Relaxed structures: Fm-3m SrF2(110) on Cmcm CaPtO3(110)

3 cells of SrF2(110) on 2 of CaPtO3(110), with [1-1-2] along [001]; the film is strained by +4.0% and +3.4% in the plane and −3.1% along its normal. The learned potential PET-MAD placed the film on the substrate, for up to three pairs of terminations. DFT then relaxed up to 6 Å on each side of the interface, with the rest of the substrate held and the rest of the film rigid, and the same atoms of each slab alone.

The interface (32 Ca, 54 F, 96 O, 32 Pt and 27 Sr atoms), relaxed in r2SCAN+rVV10:
241
Lattice="0 7.3569 0 -10.3379 0 0 0 0 56" pbc="T T F"
O -7.044 3.848 7.469
O -1.875 3.848 7.469
O -7.042 7.208 7.469
O -1.873 7.208 7.469
Ca -5.908 1.849 7.891
Ca -0.739 1.849 7.891
O -9.153 5.524 8.185
O -3.984 5.524 8.185
Pt -8.517 3.723 8.646
Pt -3.348 3.723 8.646
Pt -8.515 7.325 8.645
Pt -3.346 7.325 8.645
O -7.856 1.846 8.942
O -2.688 1.846 8.942
Ca -6.093 5.526 8.914
Ca -0.924 5.526 8.914
O -5.223 0.323 9.687
O -0.054 0.323 9.687
O -5.221 3.361 9.686
O -0.052 3.361 9.686
O -8.089 3.976 10.568
O -2.92 3.976 10.568
O -8.092 7.058 10.567
O -2.923 7.058 10.567
Ca -6.867 1.84 10.929
Ca -1.698 1.84 10.929
O -5.356 5.518 11.24
O -0.187 5.518 11.24
Pt -9.776 3.679 11.603
Pt -4.607 3.679 11.603
Pt -9.777 7.355 11.603
Pt -4.607 7.355 11.603
O -9.006 1.838 11.878
O -3.837 1.838 11.878
Ca -7.371 5.518 12.299
Ca -2.202 5.518 12.299
O -6.296 0.347 12.718
O -1.127 0.347 12.718
O -6.296 3.331 12.718
O -1.127 3.331 12.718
O -9.044 4.026 13.491
O -3.875 4.026 13.491
O -9.044 7.009 13.491
O -3.875 7.009 13.491
Ca -7.898 1.839 13.856
Ca -2.729 1.839 13.856
O -6.342 5.518 14.353
O -1.173 5.518 14.353
Pt -5.563 0 14.601
Pt -0.394 0 14.601
Pt -5.563 3.679 14.601
Pt -0.394 3.679 14.601
O -9.953 1.839 14.85
O -4.784 1.839 14.85
Ca -8.398 5.518 15.346
Ca -3.228 5.518 15.346
O -7.251 0.347 15.712
O -2.082 0.347 15.712
O -7.251 3.331 15.712
O -2.082 3.331 15.712
O -9.999 4.026 16.484
O -4.83 4.026 16.484
O -9.999 7.009 16.484
O -4.83 7.009 16.484
Ca -8.853 1.839 16.85
Ca -3.684 1.839 16.85
O -7.297 5.518 17.346
O -2.128 5.518 17.346
Pt -6.518 0 17.595
Pt -1.349 0 17.595
Pt -6.518 3.679 17.595
Pt -1.349 3.679 17.595
O -5.739 1.839 17.843
O -0.57 1.839 17.843
Ca -9.352 5.518 18.339
Ca -4.184 5.518 18.339
O -8.206 0.347 18.705
O -3.037 0.347 18.705
O -8.206 3.331 18.705
O -3.037 3.331 18.705
O -5.785 4.026 19.477
O -0.616 4.026 19.477
O -5.785 7.009 19.477
O -0.616 7.009 19.477
Ca -9.808 1.839 19.843
Ca -4.639 1.839 19.843
O -8.252 5.518 20.339
O -3.083 5.518 20.339
Pt -7.473 0 20.588
Pt -2.304 0 20.588
Pt -7.473 3.679 20.588
Pt -2.304 3.679 20.588
O -6.694 1.839 20.836
O -1.525 1.839 20.836
Ca -10.307 5.518 21.333
Ca -5.138 5.518 21.333
O -9.161 0.347 21.698
O -3.992 0.347 21.698
O -9.161 3.331 21.698
O -3.992 3.331 21.698
O -6.74 4.026 22.471
O -1.571 4.026 22.471
O -6.74 7.009 22.471
O -1.571 7.009 22.471
Ca -5.594 1.839 22.837
Ca -0.425 1.839 22.837
O -9.207 5.518 23.333
O -4.038 5.518 23.333
Pt -8.428 0 23.581
Pt -3.259 0 23.581
Pt -8.428 3.679 23.581
Pt -3.259 3.679 23.581
O -7.649 1.839 23.83
O -2.48 1.839 23.83
Ca -6.093 5.518 24.326
Ca -0.925 5.518 24.326
O -10.116 0.347 24.692
O -4.947 0.347 24.692
O -10.116 3.331 24.692
O -4.947 3.331 24.692
O -7.719 4.026 25.473
O -2.537 4.027 25.461
O -7.678 7.028 25.463
O -2.509 7.013 25.451
Ca -1.395 1.857 25.825
Ca -6.585 1.86 25.859
O -10.166 5.517 26.317
O -4.993 5.524 26.316
Pt -9.365 0.003 26.561
Pt -4.185 0.001 26.553
Pt -9.398 3.681 26.591
Pt -4.215 3.689 26.568
O -3.431 1.849 26.826
O -8.61 1.847 26.897
Ca -7.085 5.516 27.297
Ca -1.914 5.514 27.327
O -5.82 0.34 27.632
O -0.7 0.286 27.594
O -5.876 3.348 27.721
O -0.725 3.308 27.742
O -3.461 4.049 28.416
O -8.685 4.07 28.445
O -3.458 7.058 28.433
O -8.655 7.072 28.454
Ca -2.468 1.914 28.903
Ca -7.664 1.926 29.073
O -5.936 5.598 29.226
O -0.806 5.583 29.293
Pt -5.235 0.107 29.514
Pt -0.106 0.13 29.5
Pt -5.183 3.755 29.529
Pt -0.076 3.735 29.578
O -9.736 1.89 29.967
O -4.488 1.902 29.992
Ca -7.906 5.644 30.31
Ca -2.76 5.526 30.423
O -6.91 3.547 30.478
O -1.66 0.327 30.613
O -1.77 3.424 30.581
O -6.723 0.326 30.657
F -4.438 4.244 31.447
F -9.654 4.409 31.384
Sr -2.865 1.904 32.192
F -2.349 5.892 32.631
F -7.801 5.852 32.678
Sr -6.5 3.65 32.759
Sr -10.298 6.411 32.784
F -0.776 1.204 33.124
F -5.117 1.83 33.264
Sr -6.5 0.123 34.486
F -2.372 2.799 34.549
F -7.656 2.586 34.561
F -5.625 5.008 34.556
F -0.479 4.995 34.643
F -9.103 0.166 34.654
Sr -10.114 2.58 34.714
Sr -3.121 5.122 34.754
F -4.064 7.293 34.852
F -5.776 1.431 36.548
Sr -3.187 1.403 36.538
F -0.598 1.373 36.606
Sr -6.58 3.828 36.592
F -4.036 3.809 36.65
F -9.133 3.871 36.632
Sr -9.957 6.291 36.625
F -7.388 6.251 36.551
F -2.155 6.31 36.639
F -3.999 0.14 38.574
F -9.133 0.193 38.574
Sr -6.566 0.165 38.574
Sr -10.012 2.618 38.574
F -7.445 2.593 38.574
F -2.241 2.645 38.574
F -0.553 5.045 38.574
F -5.687 5.097 38.574
Sr -3.12 5.07 38.574
F -5.687 1.419 40.552
Sr -3.12 1.391 40.552
F -0.553 1.366 40.552
Sr -6.566 3.844 40.552
F -3.999 3.819 40.552
F -9.133 3.871 40.552
Sr -10.012 6.296 40.552
F -7.445 6.271 40.552
F -2.241 6.323 40.552
F -3.999 0.14 42.53
F -9.133 0.193 42.53
Sr -6.566 0.165 42.53
Sr -10.012 2.618 42.53
F -7.445 2.593 42.53
F -2.241 2.645 42.53
F -0.553 5.045 42.53
F -5.687 5.097 42.53
Sr -3.12 5.07 42.53
F -5.689 1.415 44.517
Sr -3.121 1.392 44.478
F -0.548 1.372 44.517
Sr -6.567 3.845 44.478
F -3.994 3.824 44.517
F -9.135 3.868 44.517
Sr -10.013 6.297 44.478
F -7.44 6.276 44.517
F -2.243 6.32 44.517
F -4 0.138 46.462
F -9.13 0.193 46.46
F -7.446 2.591 46.462
F -2.238 2.645 46.46
F -0.554 5.043 46.462
F -5.684 5.097 46.46
Sr -6.566 0.165 46.568
Sr -10.012 2.617 46.568
Sr -3.12 5.069 46.568
Sr -3.119 1.39 48.3
Sr -6.564 3.842 48.3
Sr -10.011 6.295 48.3
F -0.611 1.274 48.428
F -5.624 1.506 48.434
F -4.057 3.726 48.428
F -9.07 3.958 48.434
F -7.503 6.178 48.428
F -2.178 6.41 48.434

The strained slab of Fm-3m SrF2(110) alone (54 F and 27 Sr atoms), relaxed in r2SCAN+rVV10:
81
Lattice="0 7.3569 0 -10.3379 0 0 0 0 28.8" pbc="T T F"
F -0.59 1.276 6.523
F -5.604 1.509 6.517
F -4.037 3.729 6.521
F -9.05 3.962 6.517
F -7.483 6.183 6.524
F -2.161 6.414 6.518
Sr -3.099 1.394 6.65
Sr -6.545 3.847 6.65
Sr -9.991 6.3 6.651
Sr -6.545 0.17 8.381
Sr -9.99 2.622 8.38
Sr -3.1 5.071 8.378
F -3.979 0.143 8.491
F -9.107 0.199 8.491
F -7.423 2.594 8.49
F -2.214 2.65 8.489
F -0.533 5.047 8.49
F -5.661 5.103 8.49
F -5.667 1.421 10.437
F -0.526 1.375 10.435
F -3.971 3.829 10.436
F -9.113 3.871 10.435
F -7.419 6.28 10.436
F -2.219 6.325 10.437
Sr -3.098 1.395 10.475
Sr -6.544 3.849 10.475
Sr -9.992 6.301 10.475
F -3.977 0.144 12.424
F -9.111 0.197 12.423
Sr -6.543 0.17 12.423
Sr -9.989 2.622 12.423
F -7.423 2.597 12.424
F -2.219 2.649 12.423
F -0.531 5.049 12.424
F -5.665 5.101 12.423
Sr -3.097 5.074 12.423
F -5.665 1.423 14.401
Sr -3.097 1.396 14.401
F -0.531 1.371 14.402
Sr -6.543 3.848 14.401
F -3.977 3.823 14.402
F -9.111 3.875 14.401
Sr -9.989 6.3 14.401
F -7.423 6.275 14.402
F -2.219 6.327 14.401
F -3.977 0.144 16.379
F -9.111 0.197 16.379
Sr -6.543 0.17 16.379
Sr -9.989 2.622 16.379
F -7.423 2.597 16.379
F -2.219 2.649 16.379
F -0.531 5.049 16.379
F -5.665 5.101 16.379
Sr -3.097 5.074 16.379
Sr -3.099 1.397 18.328
Sr -6.545 3.849 18.328
Sr -9.991 6.301 18.328
F -5.667 1.419 18.367
F -0.526 1.376 18.367
F -3.972 3.828 18.367
F -9.113 3.872 18.367
F -7.418 6.28 18.367
F -2.221 6.324 18.367
F -3.977 0.142 20.311
F -9.108 0.197 20.31
F -7.423 2.595 20.311
F -2.216 2.649 20.31
F -0.531 5.047 20.311
F -5.662 5.102 20.31
Sr -6.543 0.169 20.418
Sr -9.989 2.621 20.418
Sr -3.097 5.074 20.418
Sr -3.096 1.394 22.15
Sr -6.542 3.847 22.15
Sr -9.988 6.299 22.15
F -0.588 1.278 22.277
F -5.602 1.51 22.283
F -4.034 3.73 22.277
F -9.048 3.962 22.283
F -7.48 6.183 22.277
F -2.156 6.415 22.283

The interface (32 Ca, 54 F, 96 O, 32 Pt and 27 Sr atoms), relaxed in r2SCAN+rVV10:
241
Lattice="0 7.3569 0 -10.3379 0 0 0 0 56" pbc="T T F"
O -9.605 0.928 7.119
O -4.436 0.928 7.119
O -7.191 4.321 7.676
O -2.022 4.321 7.676
Ca -6.016 2.398 7.788
Ca -0.847 2.398 7.788
O -9.485 5.71 8.374
O -4.316 5.71 8.374
Pt -8.913 0.264 8.738
Pt -3.744 0.264 8.738
Pt -8.693 3.95 8.803
Pt -3.524 3.95 8.803
O -7.96 2.01 8.912
O -2.792 2.01 8.912
Ca -6.332 5.598 9.394
Ca -1.163 5.598 9.394
O -5.32 0.347 9.945
O -0.151 0.347 9.945
O -5.327 3.416 9.867
O -0.158 3.416 9.867
O -8.075 7.033 10.638
O -2.906 7.033 10.638
O -8.115 3.99 10.708
O -2.946 3.99 10.708
Ca -6.946 1.832 10.976
Ca -1.777 1.832 10.976
O -5.365 5.515 11.504
O -0.196 5.515 11.504
Pt -9.793 3.674 11.776
Pt -4.623 3.674 11.776
Pt -9.754 7.351 11.786
Pt -4.585 7.351 11.786
O -8.997 1.837 12.013
O -3.828 1.837 12.013
Ca -7.418 5.553 12.486
Ca -2.249 5.553 12.486
O -6.296 0.347 12.879
O -1.127 0.347 12.879
O -6.296 3.331 12.879
O -1.127 3.331 12.879
O -9.044 4.026 13.652
O -3.875 4.026 13.652
O -9.044 7.009 13.652
O -3.875 7.009 13.652
Ca -7.898 1.839 14.017
Ca -2.729 1.839 14.017
O -6.342 5.518 14.513
O -1.173 5.518 14.513
Pt -5.563 0 14.762
Pt -0.394 0 14.762
Pt -5.563 3.679 14.762
Pt -0.394 3.679 14.762
O -9.953 1.839 15.011
O -4.784 1.839 15.011
Ca -8.398 5.518 15.507
Ca -3.228 5.518 15.507
O -7.251 0.347 15.872
O -2.082 0.347 15.872
O -7.251 3.331 15.872
O -2.082 3.331 15.872
O -9.999 4.026 16.645
O -4.83 4.026 16.645
O -9.999 7.009 16.645
O -4.83 7.009 16.645
Ca -8.853 1.839 17.011
Ca -3.684 1.839 17.011
O -7.297 5.518 17.507
O -2.128 5.518 17.507
Pt -6.518 0 17.755
Pt -1.349 0 17.755
Pt -6.518 3.679 17.755
Pt -1.349 3.679 17.755
O -5.739 1.839 18.004
O -0.57 1.839 18.004
Ca -9.352 5.518 18.5
Ca -4.184 5.518 18.5
O -8.206 0.347 18.866
O -3.037 0.347 18.866
O -8.206 3.331 18.866
O -3.037 3.331 18.866
O -5.785 4.026 19.638
O -0.616 4.026 19.638
O -5.785 7.009 19.638
O -0.616 7.009 19.638
Ca -9.808 1.839 20.004
Ca -4.639 1.839 20.004
O -8.252 5.518 20.5
O -3.083 5.518 20.5
Pt -7.473 0 20.749
Pt -2.304 0 20.749
Pt -7.473 3.679 20.749
Pt -2.304 3.679 20.749
O -6.694 1.839 20.997
O -1.525 1.839 20.997
Ca -10.307 5.518 21.494
Ca -5.138 5.518 21.494
O -9.161 0.347 21.859
O -3.992 0.347 21.859
O -9.161 3.331 21.859
O -3.992 3.331 21.859
O -6.74 4.026 22.632
O -1.571 4.026 22.632
O -6.74 7.009 22.632
O -1.571 7.009 22.632
Ca -5.594 1.839 22.997
Ca -0.425 1.839 22.997
O -9.207 5.518 23.493
O -4.038 5.518 23.493
Pt -8.428 0 23.742
Pt -3.259 0 23.742
Pt -8.428 3.679 23.742
Pt -3.259 3.679 23.742
O -7.649 1.839 23.991
O -2.48 1.839 23.991
Ca -6.093 5.518 24.487
Ca -0.925 5.518 24.487
O -10.116 0.347 24.852
O -4.947 0.347 24.852
O -10.116 3.331 24.852
O -4.947 3.331 24.852
O -7.681 4.022 25.629
O -2.513 4.019 25.622
O -7.695 7.009 25.615
O -2.54 7.006 25.61
Ca -6.558 1.806 26
Ca -1.383 1.808 25.977
O -10.166 5.516 26.505
O -4.994 5.519 26.5
Pt -9.389 0.005 26.703
Pt -4.226 0.007 26.709
Pt -9.35 3.682 26.734
Pt -4.181 3.684 26.717
O -8.593 1.84 27.001
O -3.433 1.841 26.959
Ca -7.007 5.514 27.603
Ca -1.858 5.493 27.626
O -0.748 0.326 27.809
O -5.826 3.372 27.831
O -0.666 3.355 27.824
O -5.888 0.331 27.885
O -8.63 7.022 28.507
O -3.442 7.035 28.498
O -8.62 3.969 28.64
O -3.41 3.953 28.591
Ca -2.353 1.759 28.978
Ca -7.534 1.743 29.08
O -5.859 5.367 29.638
Pt -5.104 3.433 29.682
Pt -0.03 3.392 29.708
O -0.807 5.336 29.679
Pt -10.215 7.114 29.667
Pt -4.935 7.145 29.761
O -9.565 1.638 30.003
O -4.302 1.682 30.099
O -1.526 2.855 30.791
O -6.625 2.98 30.782
Ca -7.816 4.942 30.877
Ca -2.648 4.817 31.165
O -9.262 6.569 31.194
O -3.975 6.655 31.315
F -3.78 3.58 32.71
F -8.811 3.753 32.692
Sr -2.929 1.036 32.913
F -7.081 5.723 32.929
F -1.855 5.723 32.989
Sr -6.256 3.335 33.219
F -0.541 0.787 33.387
F -5.275 1.226 33.398
Sr -9.804 6.001 33.368
Sr -9.821 2.228 34.964
F -7.325 2.235 35.044
F -2.148 2.32 34.955
Sr -2.878 4.669 35.02
F -3.646 7.037 34.953
Sr -6.248 7.062 34.954
F -0.314 4.576 35.126
F -5.389 4.66 35.057
F -8.765 7.179 35.144
F -5.443 0.984 36.949
F -0.325 0.984 36.948
Sr -2.879 0.987 36.954
Sr -6.333 3.417 37.027
F -3.764 3.407 37.012
F -8.898 3.47 37.018
F -7.171 5.825 36.998
F -1.985 5.915 36.998
Sr -9.748 5.885 37.059
Sr -9.766 2.203 38.97
F -7.2 2.178 38.97
F -1.996 2.231 38.97
F -0.308 4.631 38.97
F -5.442 4.683 38.97
Sr -2.874 4.656 38.97
F -8.887 7.135 38.97
Sr -6.32 7.108 38.97
F -3.754 7.083 38.97
F -5.442 1.004 40.948
Sr -2.874 0.977 40.948
F -0.308 0.952 40.948
Sr -6.32 3.429 40.948
F -3.754 3.405 40.948
F -8.887 3.457 40.948
Sr -9.766 5.882 40.948
F -7.2 5.857 40.948
F -1.996 5.909 40.948
Sr -9.766 2.203 42.926
F -7.2 2.178 42.926
F -1.996 2.231 42.926
F -0.308 4.631 42.926
F -5.442 4.683 42.926
Sr -2.874 4.656 42.926
F -8.887 7.135 42.926
Sr -6.32 7.108 42.926
F -3.754 7.083 42.926
F -5.444 1.001 44.914
Sr -2.876 0.978 44.874
F -0.303 0.957 44.913
Sr -6.322 3.43 44.874
F -3.749 3.41 44.913
F -8.89 3.453 44.914
Sr -9.768 5.883 44.874
F -7.195 5.862 44.913
F -1.998 5.906 44.914
F -7.2 2.176 46.858
F -1.993 2.231 46.856
F -0.308 4.629 46.858
F -5.439 4.683 46.856
F -8.885 7.136 46.856
F -3.754 7.081 46.858
Sr -9.766 2.203 46.964
Sr -2.874 4.655 46.964
Sr -6.32 7.108 46.964
Sr -2.873 0.976 48.696
Sr -6.319 3.428 48.696
Sr -9.765 5.88 48.696
F -0.365 0.86 48.824
F -5.379 1.092 48.83
F -3.811 3.312 48.824
F -8.825 3.544 48.83
F -7.257 5.764 48.824
F -1.933 5.996 48.83
